Relaxed point defects in Bi4MgO9 (P2/c)

Each is one defect in a periodic cell, named by the atoms that it adds and removes. Nearby atoms may have rearranged, and its site needn't be the most stable one. Unless it was free, the lattice is the bulk crystal's, which may come from another functional.

One Mg vacancy (Bi24Mg5O54), relaxed in r2SCAN:
83
Lattice="8.2583 -5.659 -0.0187 1.0807 -5.659 8.5179 -10.4197 0 -17.0172" pbc="T T T"
O -2.038 -6.26 -15.836
O -5.795 -3.3 -14.382
Bi -1.464 -7.185 -13.883
Bi -6.934 -4.565 -13.249
O -2.828 -5.661 -13.119
Bi -4.379 -6.753 -12.283
O -8.093 -3.074 -12.329
O -0.057 -5.772 -12.228
O -5.451 -4.846 -11.832
Bi -1.688 -4.069 -11.57
O -5.567 -2.112 -11.011
Mg -7.495 -1.583 -10.632
O -3.539 -5.971 -10.485
O -1.191 -7.755 -10.324
Bi -5.119 -4.113 -9.815
O -1.307 -4.863 -9.487
O -1.238 -10.467 -9.385
O -6.658 -5.753 -9.373
O 1.528 -5.707 -9.241
Bi -2.301 -6.697 -8.979
O -6.913 -3.092 -8.94
O -3.59 -8.25 -8.341
O -3.588 -2.561 -8.219
Bi 0.171 -4.567 -8.056
Bi -7.843 -4.739 -8.002
O -3.657 -5.674 -7.669
O -0.817 -6.526 -7.484
Bi -5.26 -1.498 -7.263
Bi -5.005 -7.303 -7.075
O -1.064 -3.454 -6.866
O -6.599 -6.013 -6.644
O 1.203 -5.176 -6.3
O 0.465 -9.434 -6.174
Mg -2.859 -4.167 -6.218
O -4.808 -3.525 -6.078
Bi -0.286 -6.949 -5.296
O 3.261 -6.509 -5.181
O -4.617 -6.337 -5.221
O -1.894 -5.482 -4.861
Bi -6.035 -4.534 -4.827
O -2.335 -2.635 -4.738
Bi 2.4 -4.551 -4.633
O -1.899 -8.085 -4.227
Bi 4.89 -6.743 -3.83
O 1.272 -3.024 -3.76
O 1.263 -8.691 -3.672
Bi -3.273 -6.63 -3.677
O 0.931 -5.686 -3.512
O 3.97 -4.89 -3.288
O -4.484 -4.777 -3.3
Bi -0.483 -4.006 -2.837
O 3.767 -7.699 -2.409
O 6.355 -6.26 -2.359
Mg 1.773 -7.26 -2.092
O -2.356 -5.789 -1.996
O -0.164 -7.736 -1.685
O 0.244 -2.214 -1.387
Bi 4.097 -9.744 -1.323
Bi 4.36 -4.136 -1.15
O -0.194 -4.806 -0.877
O 2.568 -5.461 -0.844
O 2.337 -8.671 -0.426
Bi -1.268 -6.671 -0.378
Bi 7.084 -6.727 -0.415
O 2.982 -2.982 0.22
O 5.366 -5.686 0.267
Bi 1.375 -4.499 0.525
O 6.015 -8.233 0.579
O -2.573 -5.59 0.868
O 0.326 -6.409 0.986
Bi 4.156 -7.243 1.279
O 0.231 -3.473 1.794
O 2.455 -5.369 2.126
Mg 6.547 -9.712 2.18
O 4.627 -9.146 2.602
Bi 0.531 -7.213 2.956
O 4.662 -6.347 3.171
O -0.949 -5.62 3.481
O 7.162 -8.312 3.872
O 2.121 -5.73 4.943
Bi 0.59 -4.217 5.556
O 4.789 -7.849 5.886
Mg 2.961 -7.089 6.221
